Relaxed structures: Fm-3m BaS(100) on F-43m BN(110)

4 cells of BaS(100) on 9 of BN(110), with [001] along [1-11]; the film is strained by +3.8% and −2.1% in the plane and +0.0% along its normal. The learned potential PET-MAD placed the film on the substrate, for up to three pairs of terminations. DFT then relaxed up to 6 Å on each side of the interface, with the rest of the substrate held and the rest of the film rigid, and the same atoms of each slab alone.

The interface (99 B, 24 Ba, 99 N and 24 S atoms), relaxed in r2SCAN+rVV10:
246
Lattice="-5.1061 3.6106 0 -7.6592 -10.8317 0 0 0 44.8" pbc="T T F"
N -11.489 -8.067 6.541
N -8.936 -8.067 6.541
N -6.383 -8.067 6.541
N -8.936 -4.456 6.541
N -6.383 -4.456 6.541
N -3.83 -4.456 6.541
N -6.383 -0.846 6.541
N -3.83 -0.846 6.541
N -1.277 -0.846 6.541
B -10.213 -7.411 6.761
B -7.66 -7.411 6.761
B -10.213 -3.8 6.761
B -7.66 -3.8 6.761
B -5.107 -3.8 6.761
B -7.66 -0.19 6.761
B -5.107 -0.19 6.761
B -2.554 -0.19 6.761
B -5.107 3.421 6.761
N -7.659 -9.908 7.782
B -8.936 -9.031 7.764
N -10.213 -6.298 7.782
N -7.659 -6.298 7.782
N -5.106 -6.298 7.782
B -11.489 -5.42 7.764
B -8.936 -5.42 7.764
B -6.383 -5.42 7.764
N -7.659 -2.687 7.782
N -5.106 -2.687 7.782
N -2.553 -2.687 7.782
B -8.936 -1.809 7.764
B -6.383 -1.809 7.764
B -3.83 -1.809 7.764
N -5.106 0.923 7.782
N -2.553 0.923 7.782
B -6.383 1.801 7.764
B -3.83 1.801 7.764
N -8.936 -8.125 9.089
N -6.383 -8.125 9.089
B -10.212 -7.225 9.105
B -7.659 -7.225 9.105
N -8.936 -4.515 9.089
N -6.383 -4.515 9.089
N -3.83 -4.515 9.089
B -10.212 -3.614 9.105
B -7.659 -3.614 9.105
B -5.106 -3.614 9.105
N -6.383 -0.904 9.089
N -3.83 -0.904 9.089
N -1.277 -0.904 9.089
B -7.659 -0.004 9.105
B -5.106 -0.004 9.105
B -2.553 -0.004 9.105
N -3.83 2.706 9.089
B -5.106 3.607 9.105
N -7.659 -9.929 10.358
B -8.936 -9.026 10.358
B -6.383 -9.026 10.358
N -10.212 -6.318 10.358
N -7.659 -6.319 10.358
N -5.106 -6.318 10.358
B -8.936 -5.416 10.358
B -6.383 -5.416 10.358
B -3.83 -5.416 10.358
N -7.659 -2.708 10.358
N -5.106 -2.708 10.358
N -2.553 -2.708 10.358
B -6.383 -1.805 10.358
B -3.83 -1.805 10.358
B -1.277 -1.805 10.358
N -5.106 0.903 10.358
N -2.553 0.903 10.358
B -3.83 1.805 10.358
N -8.936 -8.124 11.634
N -6.383 -8.124 11.634
B -10.212 -7.221 11.634
B -7.659 -7.221 11.634
B -5.106 -7.221 11.634
N -8.936 -4.513 11.634
N -6.383 -4.513 11.634
N -3.83 -4.513 11.634
B -7.659 -3.611 11.634
B -5.106 -3.611 11.634
B -2.553 -3.611 11.634
N -6.383 -0.903 11.634
N -3.83 -0.903 11.634
N -1.276 -0.903 11.634
B -5.106 0 11.634
B -2.553 0 11.634
B 0 0 11.634
N -3.83 2.708 11.634
N -7.659 -9.929 12.911
B -8.936 -9.026 12.911
B -6.383 -9.026 12.911
N -10.212 -6.318 12.911
N -7.659 -6.319 12.911
N -5.106 -6.318 12.911
B -8.936 -5.416 12.911
B -6.383 -5.416 12.911
B -3.83 -5.416 12.911
N -7.659 -2.708 12.911
N -5.106 -2.708 12.911
N -2.553 -2.708 12.911
B -6.383 -1.805 12.911
B -3.83 -1.805 12.911
B -1.277 -1.805 12.911
N -5.106 0.903 12.911
N -2.553 0.903 12.911
B -3.83 1.805 12.911
N -8.936 -8.124 14.187
N -6.383 -8.124 14.187
B -10.212 -7.221 14.187
B -7.659 -7.221 14.187
B -5.106 -7.221 14.187
N -8.936 -4.513 14.187
N -6.383 -4.513 14.187
N -3.83 -4.513 14.187
B -7.659 -3.611 14.187
B -5.106 -3.611 14.187
B -2.553 -3.611 14.187
N -6.383 -0.903 14.187
N -3.83 -0.903 14.187
N -1.276 -0.903 14.187
B -5.106 0 14.187
B -2.553 0 14.187
B 0 0 14.187
N -3.83 2.708 14.187
N -7.659 -9.929 15.464
B -8.936 -9.026 15.464
B -6.383 -9.026 15.464
N -10.212 -6.318 15.464
N -7.659 -6.319 15.464
N -5.106 -6.318 15.464
B -8.936 -5.416 15.464
B -6.383 -5.416 15.464
B -3.83 -5.416 15.464
N -7.659 -2.708 15.464
N -5.106 -2.708 15.464
N -2.553 -2.708 15.464
B -6.383 -1.805 15.464
B -3.83 -1.805 15.464
B -1.276 -1.805 15.464
N -5.106 0.903 15.464
N -2.553 0.903 15.464
B -3.83 1.805 15.464
N -8.933 -8.13 16.723
N -6.373 -8.131 16.744
B -10.205 -7.224 16.725
B -7.646 -7.233 16.728
N -8.93 -4.523 16.747
N -6.381 -4.522 16.744
N -3.834 -4.517 16.743
B -7.661 -3.627 16.728
B -5.112 -3.625 16.728
B -2.563 -3.623 16.711
N -6.388 -0.905 16.734
N -3.837 -0.903 16.732
N -1.279 -0.905 16.717
B -5.113 -0.008 16.712
B -2.556 -0.007 16.706
N -3.829 2.705 16.729
B -5.104 3.604 16.709
B -10.204 -3.613 16.785
N -7.655 -9.924 18.012
B -8.932 -9.041 18.03
N -2.562 -2.669 18.019
B -1.284 -1.804 18.034
N -5.113 0.929 18.022
N -2.56 0.924 18.012
B -3.833 1.802 18.041
N -10.203 -6.317 18.052
N -7.643 -6.335 18.055
N -5.098 -6.32 18.101
B -6.36 -5.459 18.093
B -11.475 -5.423 18.07
B -8.92 -5.434 18.084
B -3.85 -5.442 18.092
N -7.666 -2.69 18.056
N -5.113 -2.678 18.055
B -6.394 -1.815 18.068
B -3.841 -1.804 18.055
B -5.119 -0.158 19.048
B -2.551 -0.169 19.024
B -7.662 -0.148 19.023
B -5.114 3.42 19.025
B -7.654 -7.463 19.075
B -10.203 -7.421 19.088
B -7.658 -3.813 19.06
B -5.111 -3.763 19.112
N -1.287 -0.835 19.236
N -6.408 -8.157 19.324
N -11.501 -8.079 19.292
N -8.94 -8.123 19.257
N -8.886 -4.529 19.309
N -6.377 -4.452 19.297
N -3.816 -4.412 19.3
N -6.395 -0.808 19.274
N -3.834 -0.813 19.291
B -10.2 -3.761 19.482
S -5.054 -6.72 21.387
Ba -7.609 -5.005 22.021
Ba -7.049 -9.559 22.088
Ba -2.973 -4.146 22.169
S -5.594 -2.465 22.282
Ba -3.728 0.347 22.271
S -9.528 -7.571 22.357
S -1.169 -1.49 22.412
S -6.918 -9.48 25.33
S -7.565 -5.041 25.304
Ba -9.501 -7.728 25.377
Ba -5.024 -6.866 25.405
S -3.121 -4.257 25.361
Ba -5.627 -2.381 25.358
Ba -1.168 -1.443 25.426
S -3.728 0.348 25.396
Ba -6.921 -9.579 28.566
S -9.474 -7.773 28.566
S -5.006 -6.871 28.566
Ba -7.559 -5.065 28.566
Ba -3.092 -4.163 28.566
S -5.645 -2.358 28.566
S -1.177 -1.455 28.566
Ba -3.73 0.35 28.566
S -6.921 -9.579 31.759
Ba -9.474 -7.773 31.759
Ba -5.006 -6.871 31.759
S -7.559 -5.065 31.759
S -3.092 -4.163 31.759
Ba -5.645 -2.358 31.759
Ba -1.177 -1.455 31.759
S -3.73 0.35 31.759
Ba -6.918 -9.575 34.958
S -9.476 -7.776 34.967
S -5.008 -6.874 34.967
Ba -7.556 -5.062 34.958
Ba -3.088 -4.159 34.958
S -5.647 -2.36 34.967
S -1.179 -1.458 34.967
Ba -3.726 0.354 34.958
S -6.923 -9.585 38.086
Ba -9.475 -7.779 38.088
Ba -5.007 -6.877 38.088
S -7.561 -5.071 38.086
S -3.093 -4.169 38.086
Ba -5.645 -2.364 38.088
Ba -1.177 -1.461 38.088
S -3.731 0.345 38.086

The strained slab of Fm-3m BaS(100) alone (24 Ba and 24 S atoms), relaxed in r2SCAN+rVV10:
48
Lattice="-5.1061 3.6106 0 -7.6592 -10.8317 0 0 0 30.24" pbc="T T F"
S -9.221 -7.969 7.198
Ba -11.771 -6.161 7.193
Ba -7.307 -5.263 7.195
S -9.863 -3.461 7.198
S -5.392 -2.554 7.197
Ba -7.943 -0.747 7.194
Ba -3.478 0.151 7.192
S -6.032 1.956 7.197
Ba -9.222 -7.966 10.323
S -11.774 -6.159 10.318
S -7.307 -5.256 10.319
Ba -9.86 -3.453 10.325
Ba -5.393 -2.551 10.325
S -7.946 -0.743 10.318
S -3.478 0.159 10.317
Ba -6.03 1.964 10.322
S -9.22 -7.965 13.526
Ba -11.774 -6.16 13.526
Ba -7.306 -5.257 13.526
S -9.859 -3.452 13.526
S -5.391 -2.549 13.526
Ba -7.944 -0.744 13.526
Ba -3.476 0.159 13.526
S -6.029 1.964 13.526
Ba -9.22 -7.965 16.719
S -11.774 -6.16 16.719
S -7.306 -5.257 16.719
Ba -9.859 -3.452 16.719
Ba -5.391 -2.549 16.719
S -7.944 -0.744 16.719
S -3.476 0.159 16.719
Ba -6.029 1.964 16.719
S -9.223 -7.968 19.927
Ba -11.77 -6.156 19.918
Ba -7.302 -5.254 19.918
S -9.861 -3.455 19.927
S -5.393 -2.552 19.927
Ba -7.94 -0.74 19.918
Ba -3.473 0.162 19.918
S -6.031 1.961 19.927
Ba -9.221 -7.971 23.048
S -11.775 -6.166 23.046
S -7.307 -5.263 23.046
Ba -9.859 -3.458 23.048
Ba -5.391 -2.555 23.048
S -7.946 -0.75 23.046
S -3.478 0.153 23.046
Ba -6.03 1.958 23.048
